Relaxed structures: P63/mmc Ti(0001) on Pnma CsPbBr3(010)

17 cells of Ti(0001) on 2 of CsPbBr3(010), with [5-4-10] along [001]; the film is strained by +4.7% and +1.1% in the plane and −2.1% along its normal. The learned potential PET-MAD placed the film on the substrate, for up to three pairs of terminations. DFT then relaxed up to 6 Å on each side of the interface, with the rest of the substrate held and the rest of the film rigid, and the same atoms of each slab alone.

The interface (Br48Cs16Pb16Ti85), relaxed in r2SCAN+rVV10:
165
Lattice="7.9385 0 0 0 16.858 0 0 0 46.08" pbc="T T F"
Br 0.334 0.029 6.909
Br 3.622 4.257 6.914
Br 0.334 8.458 6.909
Br 3.622 12.686 6.914
Cs 7.91 3.66 7.196
Cs 4.011 7.874 7.196
Cs 7.91 12.089 7.196
Cs 4.011 16.303 7.196
Br 5.485 1.664 9.515
Br 6.424 5.88 9.518
Br 5.485 10.093 9.515
Br 6.424 14.309 9.518
Pb 3.96 4.213 9.836
Pb 0.011 8.424 9.832
Pb 3.96 12.642 9.836
Pb 0.011 16.853 9.832
Br 1.503 2.573 10.306
Br 2.468 6.785 10.305
Br 1.503 11.002 10.306
Br 2.468 15.214 10.305
Cs 3.791 0.582 12.868
Br 4.482 4.184 12.868
Cs 0.179 4.796 12.868
Br 7.426 8.398 12.868
Cs 3.791 9.011 12.868
Br 4.482 12.613 12.868
Cs 0.179 13.225 12.868
Br 7.426 16.827 12.868
Br 1.507 2.561 15.399
Br 2.463 6.776 15.399
Br 1.507 10.99 15.399
Br 2.463 15.204 15.399
Pb 0 0 15.807
Pb 3.969 4.215 15.807
Pb 0 8.429 15.807
Pb 3.969 12.643 15.807
Br 5.476 1.653 16.215
Br 6.432 5.868 16.215
Br 5.476 10.083 16.215
Br 6.432 14.297 16.215
Br 0.513 0.031 18.746
Cs 7.76 3.633 18.746
Br 3.457 4.245 18.746
Cs 4.148 7.847 18.746
Br 0.513 8.46 18.746
Cs 7.76 12.062 18.746
Br 3.457 12.674 18.746
Cs 4.148 16.276 18.746
Br 5.476 1.653 21.277
Br 6.432 5.868 21.277
Br 5.476 10.083 21.277
Br 6.432 14.297 21.277
Pb 0 0 21.685
Pb 3.969 4.215 21.685
Pb 0 8.429 21.685
Pb 3.969 12.643 21.685
Br 1.507 2.561 22.094
Br 2.463 6.776 22.094
Br 1.507 10.99 22.094
Br 2.463 15.204 22.094
Cs 0.035 4.807 24.281
Cs 0.204 13.314 24.26
Cs 3.874 0.7 24.382
Cs 3.966 8.912 24.466
Br 7.538 0.012 24.634
Br 4.329 4.272 24.619
Br 7.613 8.449 24.686
Br 4.24 12.52 24.652
Pb 1.588 6.989 27.59
Pb 6.443 12.877 27.615
Pb 4.179 15.235 27.697
Br 5.064 1.643 28.125
Pb 7.361 4.543 28.094
Br 1.722 1.252 28.177
Br 3.434 4.779 28.159
Br 5.868 7.863 28.214
Br 1.12 9.955 28.24
Br 7.425 15.626 28.213
Br 4.354 10.84 28.322
Br 1.968 13.22 28.295
Ti 3.635 0.392 30.109
Ti 4.497 6.394 30.068
Ti 2.512 11.368 30.14
Ti 4.208 3.431 30.193
Ti 1.694 5.464 30.249
Ti 7.314 7.118 30.234
Ti 7.606 10.48 30.237
Ti 0.149 13.447 30.213
Ti 0.898 16.433 30.185
Ti 6.431 1.632 30.269
Ti 1.171 2.474 30.303
Ti 2.058 8.337 30.295
Ti 4.842 9.225 30.288
Ti 5.404 12.347 30.282
Ti 5.777 15.17 30.271
Ti 3.007 14.521 30.364
Ti 6.969 4.378 30.744
Ti 1.974 0.799 32.405
Ti 4.714 1.926 32.418
Ti 2.339 3.832 32.397
Ti 2.944 6.832 32.406
Ti 5.649 7.646 32.412
Ti 0.351 8.866 32.37
Ti 3.195 9.847 32.418
Ti 6.029 10.735 32.449
Ti 0.909 11.808 32.39
Ti 3.68 12.749 32.371
Ti 7.017 16.698 32.36
Ti 5.021 4.902 32.474
Ti 6.495 13.692 32.49
Ti 1.262 14.771 32.462
Ti 4.209 15.819 32.484
Ti 7.563 2.692 32.609
Ti 0.188 5.96 32.568
Ti 3.551 0.465 34.711
Ti 6.353 1.457 34.711
Ti 1.217 2.449 34.711
Ti 4.019 3.44 34.711
Ti 6.82 4.432 34.711
Ti 1.684 5.423 34.711
Ti 4.485 6.415 34.711
Ti 7.287 7.407 34.711
Ti 2.151 8.398 34.711
Ti 4.952 9.39 34.711
Ti 7.754 10.382 34.711
Ti 2.618 11.373 34.711
Ti 5.419 12.365 34.711
Ti 0.283 13.357 34.711
Ti 3.084 14.348 34.711
Ti 5.886 15.34 34.711
Ti 0.75 16.332 34.711
Ti 1.845 0.887 37.019
Ti 4.647 1.878 37.019
Ti 7.448 2.87 37.019
Ti 2.312 3.861 37.019
Ti 5.114 4.853 37.019
Ti 7.915 5.845 37.019
Ti 2.779 6.836 37.019
Ti 5.581 7.828 37.019
Ti 0.444 8.82 37.019
Ti 3.246 9.811 37.019
Ti 6.048 10.803 37.019
Ti 0.911 11.795 37.019
Ti 3.713 12.786 37.019
Ti 6.514 13.778 37.019
Ti 1.378 14.77 37.019
Ti 4.18 15.761 37.019
Ti 6.981 16.753 37.019
Ti 3.542 0.505 39.147
Ti 6.344 1.497 39.147
Ti 1.207 2.488 39.147
Ti 4.009 3.48 39.147
Ti 6.811 4.472 39.147
Ti 1.674 5.463 39.147
Ti 4.476 6.455 39.147
Ti 7.278 7.447 39.147
Ti 2.141 8.438 39.147
Ti 4.943 9.43 39.147
Ti 7.745 10.422 39.147
Ti 2.608 11.413 39.147
Ti 5.41 12.405 39.147
Ti 0.273 13.396 39.147
Ti 3.075 14.388 39.147
Ti 5.877 15.38 39.147
Ti 0.74 16.371 39.147

The strained slab of P63/mmc Ti(0001) alone (Ti85), relaxed in r2SCAN+rVV10:
85
Lattice="7.9385 0 0 0 16.858 0 0 0 22.4" pbc="T T F"
Ti 3.565 0.488 6.785
Ti 6.367 1.479 6.785
Ti 1.23 2.471 6.79
Ti 4.031 3.462 6.79
Ti 6.833 4.455 6.789
Ti 1.698 5.445 6.787
Ti 4.5 6.436 6.787
Ti 7.301 7.427 6.789
Ti 2.163 8.421 6.787
Ti 4.963 9.412 6.792
Ti 7.766 10.403 6.79
Ti 2.628 11.396 6.79
Ti 5.433 12.386 6.789
Ti 0.293 13.38 6.785
Ti 3.097 14.37 6.79
Ti 5.898 15.364 6.791
Ti 0.761 16.354 6.791
Ti 1.891 0.869 8.899
Ti 4.692 1.859 8.898
Ti 7.49 2.85 8.898
Ti 2.355 3.845 8.9
Ti 5.157 4.837 8.9
Ti 0.023 5.826 8.899
Ti 2.824 6.819 8.898
Ti 5.626 7.809 8.899
Ti 0.487 8.801 8.9
Ti 3.286 9.794 8.9
Ti 6.09 10.785 8.9
Ti 0.953 11.78 8.899
Ti 3.757 12.768 8.899
Ti 6.558 13.76 8.899
Ti 1.419 14.749 8.899
Ti 4.22 15.744 8.899
Ti 7.023 16.738 8.9
Ti 3.573 0.455 11.201
Ti 6.375 1.446 11.201
Ti 1.238 2.438 11.201
Ti 4.04 3.43 11.201
Ti 6.842 4.421 11.201
Ti 1.705 5.413 11.201
Ti 4.507 6.405 11.201
Ti 7.309 7.396 11.201
Ti 2.172 8.388 11.201
Ti 4.974 9.38 11.201
Ti 7.776 10.371 11.201
Ti 2.639 11.363 11.201
Ti 5.441 12.354 11.201
Ti 0.304 13.346 11.201
Ti 3.106 14.338 11.201
Ti 5.908 15.329 11.201
Ti 0.771 16.321 11.201
Ti 1.867 0.876 13.508
Ti 4.668 1.868 13.508
Ti 7.47 2.859 13.508
Ti 2.334 3.851 13.508
Ti 5.135 4.843 13.508
Ti 7.937 5.834 13.508
Ti 2.8 6.826 13.508
Ti 5.602 7.818 13.508
Ti 0.466 8.809 13.508
Ti 3.268 9.801 13.508
Ti 6.069 10.793 13.508
Ti 0.933 11.784 13.508
Ti 3.735 12.776 13.508
Ti 6.536 13.768 13.508
Ti 1.4 14.759 13.508
Ti 4.201 15.751 13.508
Ti 7.003 16.742 13.508
Ti 3.564 0.495 15.636
Ti 6.366 1.486 15.636
Ti 1.229 2.478 15.636
Ti 4.031 3.47 15.636
Ti 6.833 4.461 15.636
Ti 1.696 5.453 15.636
Ti 4.498 6.444 15.636
Ti 7.3 7.436 15.636
Ti 2.163 8.428 15.636
Ti 4.965 9.419 15.636
Ti 7.767 10.411 15.636
Ti 2.63 11.403 15.636
Ti 5.432 12.394 15.636
Ti 0.295 13.386 15.636
Ti 3.097 14.378 15.636
Ti 5.899 15.369 15.636
Ti 0.762 16.361 15.636

The interface (Br48Cs16Pb16Ti85), relaxed in r2SCAN+rVV10:
165
Lattice="7.9385 0 0 0 16.858 0 0 0 46.08" pbc="T T F"
Br 1.505 2.503 6.783
Br 2.477 6.724 6.783
Br 1.505 10.932 6.783
Br 2.477 15.153 6.783
Pb 3.928 4.142 7.005
Pb 0.044 8.354 7.005
Pb 3.928 12.571 7.005
Pb 0.044 16.783 7.005
Br 5.606 1.722 7.564
Br 6.309 5.936 7.57
Br 5.606 10.151 7.564
Br 6.309 14.365 7.57
Br 0.515 0.004 9.831
Br 3.457 4.221 9.835
Br 0.515 8.433 9.831
Br 3.457 12.65 9.835
Cs 7.768 3.653 9.882
Cs 4.153 7.87 9.88
Cs 7.768 12.082 9.882
Cs 4.153 16.299 9.88
Br 5.476 1.653 12.428
Br 6.432 5.868 12.428
Br 5.476 10.083 12.428
Br 6.432 14.297 12.428
Pb 0 0 12.836
Pb 3.969 4.215 12.836
Pb 0 8.429 12.836
Pb 3.969 12.643 12.836
Br 1.507 2.561 13.244
Br 2.463 6.776 13.244
Br 1.507 10.99 13.244
Br 2.463 15.204 13.244
Cs 3.791 0.582 15.775
Br 4.482 4.184 15.775
Cs 0.179 4.796 15.775
Br 7.426 8.398 15.775
Cs 3.791 9.011 15.775
Br 4.482 12.613 15.775
Cs 0.179 13.225 15.775
Br 7.426 16.827 15.775
Br 1.507 2.561 18.306
Br 2.463 6.776 18.306
Br 1.507 10.99 18.306
Br 2.463 15.204 18.306
Pb 0 0 18.714
Pb 3.969 4.215 18.714
Pb 0 8.429 18.714
Pb 3.969 12.643 18.714
Br 5.476 1.653 19.123
Br 6.432 5.868 19.123
Br 5.476 10.083 19.123
Br 6.432 14.297 19.123
Br 0.513 0.031 21.654
Cs 7.76 3.633 21.654
Br 3.457 4.245 21.654
Cs 4.148 7.847 21.654
Br 0.513 8.46 21.654
Cs 7.76 12.062 21.654
Br 3.457 12.674 21.654
Cs 4.148 16.276 21.654
Br 5.688 1.805 24.019
Br 6.191 14.446 23.988
Br 6.342 5.948 24.1
Br 5.605 10.146 24.075
Pb 4.02 4.184 24.578
Pb 0.003 8.403 24.556
Pb 3.922 12.604 24.557
Pb 0.007 16.815 24.587
Br 2.42 6.687 24.693
Br 1.757 2.282 24.755
Br 1.485 10.964 24.793
Br 2.262 14.965 24.911
Cs 4.112 0.376 26.94
Cs 0.377 4.703 26.928
Cs 3.692 9.067 26.944
Cs 7.591 13.088 26.977
Br 5.168 3.826 28.371
Br 7.23 8.748 28.36
Br 3.862 12.723 28.366
Br 0.581 16.698 28.366
Ti 6.408 2.296 30.34
Ti 0.393 7.19 30.34
Ti 5.056 11.217 30.341
Ti 1.767 15.176 30.306
Ti 1.293 1.452 30.406
Ti 3.491 3.245 30.37
Ti 6.003 5.382 30.429
Ti 3.107 6.356 30.424
Ti 7.865 10.38 30.39
Ti 2.125 12.229 30.437
Ti 4.589 14.345 30.409
Ti 6.786 16.199 30.414
Ti 5.447 8.261 30.467
Ti 2.767 9.213 30.532
Ti 4.133 0.312 30.559
Ti 0.862 4.319 30.573
Ti 7.415 13.193 30.559
Ti 7.505 0.989 32.527
Ti 4.221 4.9 32.493
Ti 0.941 8.866 32.512
Ti 6.147 9.937 32.538
Ti 3.4 10.91 32.547
Ti 5.607 12.824 32.537
Ti 2.845 13.895 32.523
Ti 0.13 14.894 32.545
Ti 2.338 16.77 32.528
Ti 4.775 2.015 32.554
Ti 1.985 2.902 32.636
Ti 7.024 3.873 32.551
Ti 1.484 6.002 32.608
Ti 6.678 6.919 32.575
Ti 3.848 7.831 32.63
Ti 0.559 11.799 32.648
Ti 5.242 15.786 32.646
Ti 4.098 0.38 34.851
Ti 1.297 1.372 34.851
Ti 6.433 2.363 34.851
Ti 3.631 3.355 34.851
Ti 0.83 4.347 34.851
Ti 5.966 5.338 34.851
Ti 3.165 6.33 34.851
Ti 0.363 7.322 34.851
Ti 5.499 8.313 34.851
Ti 2.698 9.305 34.851
Ti 7.834 10.297 34.851
Ti 5.032 11.288 34.851
Ti 2.231 12.28 34.851
Ti 7.367 13.271 34.851
Ti 4.566 14.263 34.851
Ti 1.764 15.255 34.851
Ti 6.9 16.246 34.851
Ti 7.529 0.95 37.159
Ti 4.727 1.942 37.159
Ti 1.925 2.934 37.159
Ti 7.061 3.925 37.159
Ti 4.26 4.917 37.159
Ti 1.458 5.909 37.159
Ti 6.595 6.9 37.159
Ti 3.793 7.892 37.159
Ti 0.991 8.884 37.159
Ti 6.128 9.875 37.159
Ti 3.326 10.867 37.159
Ti 0.524 11.858 37.159
Ti 5.661 12.85 37.159
Ti 2.859 13.842 37.159
Ti 0.057 14.833 37.159
Ti 5.194 15.825 37.159
Ti 2.392 16.817 37.159
Ti 4.089 0.34 39.287
Ti 1.287 1.332 39.287
Ti 6.424 2.324 39.287
Ti 3.622 3.315 39.287
Ti 0.82 4.307 39.287
Ti 5.957 5.298 39.287
Ti 3.155 6.29 39.287
Ti 0.353 7.282 39.287
Ti 5.49 8.273 39.287
Ti 2.688 9.265 39.287
Ti 7.825 10.257 39.287
Ti 5.023 11.248 39.287
Ti 2.221 12.24 39.287
Ti 7.358 13.232 39.287
Ti 4.556 14.223 39.287
Ti 1.754 15.215 39.287
Ti 6.891 16.207 39.287
